Relaxed structures from a DFT study of these cases:
- the sublimation Zn2(C5Me5)2(s) → Zn2(C5Me5)2(g); molecular crystal, 2 formula units per primitive cell
- the sublimation 1/2 Zn2(C5Me5)2(s) → ZnC10H15(g); molecular crystal, 2 formula units per primitive cell
- gaseous Zn2(C5Me5)2 in the saturated vapor over solid Zn2(C5Me5)2; molecular crystal, 2 formula units per primitive cell
- gaseous ZnC10H15 in the saturated vapor over solid Zn2(C5Me5)2; molecular crystal, 2 formula units per primitive cell
- gaseous ZnC10H15, the monomer of Zn2(C5Me5)2; 2 formula units per primitive cell

They can include metastable forms, forms that only their symmetry keeps from distorting, and reference structures, such as a clean host or a free molecule. Many lattices were held, and may come from another functional.

The crystal (40 C, 60 H and 4 Zn atoms), relaxed in rev-vdW-DF2 with the lattice free:
104
Lattice="6.8155 -0.0127 0.0254 -0.7512 10.8057 0.0785 -2.6873 -4.804 12.514" pbc="T T T"
H 4.573 5.815 0.23
C 1.02 4.185 0.38
C -0.061 8.523 0.362
H 1.446 0.658 0.486
C 5.567 7.719 0.548
H 4.224 1.961 0.688
C 5.148 2.545 0.825
H 4.863 3.609 0.867
H 0.193 4.707 0.886
H 2.665 -0.406 1.23
H 1.696 3.815 1.174
C 1.618 -0.065 1.305
C -0.111 9.605 1.307
H 2.631 8.346 1.423
C 4.784 8.307 1.597
H 5.553 2.284 1.819
H 3.281 6.781 1.921
C 3.422 7.868 2.027
C 5.486 9.462 2.084
H 1.523 0.488 2.252
H 3.345 4.347 2.493
Zn -0.09 7.602 2.476
H 4.861 0.185 2.676
C 5.706 -0.416 3.059
H 3.213 8.129 3.076
H 1.673 2.64 3.231
H -0.342 0.299 3.392
H 4.547 5.271 3.421
C 3.759 4.505 3.502
H -0.006 2.944 3.737
H 4.255 3.559 3.788
H 5.332 -0.971 3.936
C 1.038 2.902 4.092
Zn 0.903 6.278 4.059
H 1.768 -0.372 4.277
C 2.703 4.896 4.494
C 1.475 4.188 4.727
H 4.486 7.092 4.677
H 1.099 2.07 4.82
H 3.196 -1.008 5.11
C 2.115 -0.825 5.224
H 1.618 -1.805 5.298
H 4.131 1.111 5.314
C 2.762 5.993 5.417
C 3.897 6.954 5.598
H -1.323 4.264 5.769
C 0.78 4.841 5.8
H 3.664 2.743 5.853
H 3.543 7.945 5.925
H -1.184 -0.614 6.184
C 3.84 1.707 6.194
C 1.571 5.963 6.222
C 1.812 0.052 6.4
H 4.603 6.597 6.371
C -0.46 4.309 6.452
H -0.158 -1.956 6.722
C 2.599 1.171 6.839
H -0.279 3.278 6.808
H 4.705 1.737 6.876
C -0.516 -0.951 6.999
C 0.617 0.009 7.198
H 1.637 7.895 7.207
H -0.756 4.915 7.323
C 1.279 6.867 7.379
H 0.2 6.923 7.596
H 2.299 3.925 7.821
H -1.143 -1.053 7.899
C 1.895 1.813 7.911
C 0.669 1.097 8.134
H 1.777 6.52 8.302
Zn 2.473 -0.292 8.556
C 2.324 3.097 8.556
H -2.152 6.856 8.606
H -0.891 2.416 8.858
H 3.354 3.045 8.948
C -0.387 1.47 9.132
H -1.17 0.698 9.208
H 3.64 5.57 9.33
H 1.662 3.375 9.392
H 0.129 -2.234 9.453
C -2.415 6.34 9.546
H -1.509 5.802 9.881
H 0.029 1.62 10.142
Zn 3.462 -1.607 10.152
H 1.485 5.764 10.314
C -2.145 -3.509 10.518
C -0.042 -1.971 10.508
H 0.135 -0.889 10.614
H -2.134 3.639 10.809
C -1.404 -2.369 10.976
H 0.751 -2.476 11.088
C 3.468 -3.616 11.324
C 1.718 6.069 11.347
H 1.805 2.126 11.367
H 1.517 -4.457 11.748
H 3.316 1.271 11.715
H -1.292 2.477 11.848
C -1.709 3.498 11.818
H -0.868 4.203 11.917
H 2.1 5.177 11.878
C -2.147 -1.75 12.037
C 2.458 1.774 12.188
C 3.465 -2.524 12.259
H -1.099 0.131 12.316

A free molecule (20 C, 30 H and 2 Zn atoms), relaxed in rev-vdW-DF2:
52
pbc="F F F"
H -3.438 0.084 2.435
H -2.951 1.79 2.417
H -3.204 0.955 3.961
H 0.605 3.259 2.602
H -0.374 3.177 4.078
H -1.164 3.193 2.491
H -2.662 -2.049 2.545
H -1.973 -2.423 4.135
H -1.193 -3.037 2.666
H 3.093 0.327 2.843
H 2.606 1.172 4.325
H 2.486 1.993 2.757
H 2.469 -1.858 2.866
H 1.074 -2.953 2.808
H 1.617 -2.29 4.36
H 2.148 -2.526 -3.984
H 1.41 -3.103 -2.478
H 2.805 -2.008 -2.42
H -1.442 -2.66 -4.209
H -2.325 -2.199 -2.741
H -0.857 -3.187 -2.62
H 3.429 0.177 -2.443
H 2.823 1.843 -2.528
H 3.137 0.935 -4.019
H -3.102 -0.066 -2.851
H -2.673 0.719 -4.383
H -2.615 1.64 -2.869
H 0.942 3.109 -2.684
H 0.157 2.941 -4.266
H -0.828 3.043 -2.795
C -2.807 0.832 2.937
C -0.295 2.804 3.041
C -1.715 -2.167 3.092
C 2.35 1.024 3.26
C 1.472 -2.049 3.291
C 1.87 -2.226 -2.958
C -1.317 -2.344 -3.157
C 2.747 0.846 -2.989
C -2.409 0.654 -3.311
C 0.103 2.626 -3.208
C -1.366 0.42 2.958
C -0.237 1.306 3.005
C -0.875 -0.928 3.027
C 0.952 0.506 3.103
C 0.557 -0.874 3.117
C 0.945 -1.047 -2.967
C -0.488 -1.1 -3.057
C 1.339 0.334 -2.981
C -0.978 0.248 -3.126
C 0.15 1.134 -3.079
Zn -0.072 0.032 1.133
Zn 0.072 -0.032 -1.133

A free molecule (20 C, 30 H and 2 Zn atoms), relaxed in rev-vdW-DF2:
52
pbc="F F F"
H -3.386 0.164 2.645
H -2.906 1.871 2.564
H -3.051 1.064 4.137
H 0.653 3.346 2.483
H -0.227 3.294 4.022
H -1.12 3.275 2.49
H -2.596 -1.968 2.748
H -1.805 -2.304 4.299
H -1.12 -2.951 2.797
H 3.156 0.425 2.618
H 2.772 1.296 4.114
H 2.54 2.087 2.544
H 2.543 -1.759 2.733
H 1.151 -2.858 2.786
H 1.792 -2.165 4.288
H 0.841 2.712 -4.358
H 1.623 2.738 -2.766
H -0.106 3.11 -2.912
H 3.227 0.043 -3.983
H 3.297 -0.71 -2.379
H 3.125 1.05 -2.527
H -2.187 2.192 -2.984
H -3.084 0.661 -2.928
H -2.445 1.26 -4.47
H 1.413 -3.064 -3.86
H 0.525 -3.383 -2.358
H 2.148 -2.667 -2.296
H -2.861 -1.593 -2.732
H -2.099 -2.311 -4.163
H -1.686 -2.91 -2.546
C -2.724 0.922 3.09
C -0.215 2.899 2.99
C -1.615 -2.072 3.235
C 2.442 1.127 3.073
C 1.577 -1.944 3.226
C 0.697 2.46 -3.291
C 2.812 0.089 -2.96
C -2.225 1.17 -3.391
C 1.198 -2.666 -2.852
C -1.915 -1.999 -3.12
C -1.284 0.513 3.021
C -0.156 1.402 2.981
C -0.785 -0.833 3.088
C 1.038 0.605 3.023
C 0.65 -0.775 3.089
C 0.37 1.008 -3.113
C 1.32 -0.058 -2.969
C -0.944 0.429 -3.156
C 0.595 -1.296 -2.923
C -0.804 -0.996 -3.039
Zn -0.124 0.09 1.128
Zn -0.034 -0.023 -1.138

A free molecule (20 C, 30 H and 2 Zn atoms), relaxed in rev-vdW-DF2:
52
pbc="F F F"
H -2.159 3.617 0.105
H -2.163 3.13 1.811
H -3.691 3.502 0.992
H -2.608 -0.401 3.285
H -4.005 0.69 3.218
H -2.361 1.355 3.216
H -2.351 2.851 -2.026
H -3.994 2.288 -2.384
H -2.596 1.396 -3.012
H -3.071 -2.862 0.359
H -4.502 -2.262 1.218
H -2.922 -2.264 2.023
H -3.067 -2.239 -1.826
H -2.912 -0.853 -2.923
H -4.495 -1.274 -2.244
H 4.005 -0.69 -3.218
H 2.608 0.401 -3.285
H 2.361 -1.355 -3.216
H 4.502 2.262 -1.218
H 3.071 2.862 -0.359
H 2.922 2.264 -2.023
H 2.163 -3.13 -1.811
H 2.159 -3.617 -0.105
H 3.691 -3.502 -0.992
H 3.067 2.239 1.826
H 4.495 1.274 2.244
H 2.912 0.853 2.923
H 2.351 -2.851 2.026
H 3.994 -2.288 2.384
H 2.596 -1.396 3.012
C -2.702 3.026 0.858
C -2.981 0.531 2.834
C -2.971 1.949 -2.138
C -3.422 -2.089 1.059
C -3.416 -1.213 -2.014
C 2.981 -0.531 -2.834
C 3.422 2.089 -1.059
C 2.702 -3.026 -0.858
C 3.416 1.213 2.014
C 2.971 -1.949 2.138
C -2.839 1.591 0.448
C -2.964 0.47 1.336
C -2.96 1.107 -0.898
C -3.162 -0.708 0.539
C -3.16 -0.314 -0.842
C 2.964 -0.47 -1.336
C 3.162 0.708 -0.539
C 2.839 -1.591 -0.448
C 3.16 0.314 0.842
C 2.96 -1.107 0.898
Zn -1.123 0.16 0.043
Zn 1.123 -0.16 -0.043

A free molecule (10 C, 15 H and 1 Zn atoms, net moment 1 μB), relaxed in rev-vdW-DF2:
26
pbc="F F F"
H 0.596 2.3 -2.3
H 1.937 2.424 -1.143
H 0.362 3.142 -0.757
H 2.747 0.111 1.837
H 1.859 1.619 2.121
H 2.888 1.456 0.687
H -1.238 1.074 -2.872
H -2.522 1.214 -1.657
H -2.208 -0.348 -2.437
H 0.073 -2.669 1.951
H -0.1 -1.25 3
H 1.501 -1.714 2.396
H -1.648 -2.828 0.466
H -2.39 -2.074 -0.96
H -2.807 -1.501 0.665
C 0.85 2.271 -1.23
C 2.185 0.913 1.336
C -1.72 0.552 -2.032
C 0.439 -1.645 2.12
C -1.975 -1.868 0.038
C 0.415 0.989 -0.587
C 1.015 0.378 0.567
C -0.742 0.216 -0.948
C 0.23 -0.772 0.92
C -0.856 -0.873 -0.017
Zn 1.11 -1.115 -1.167
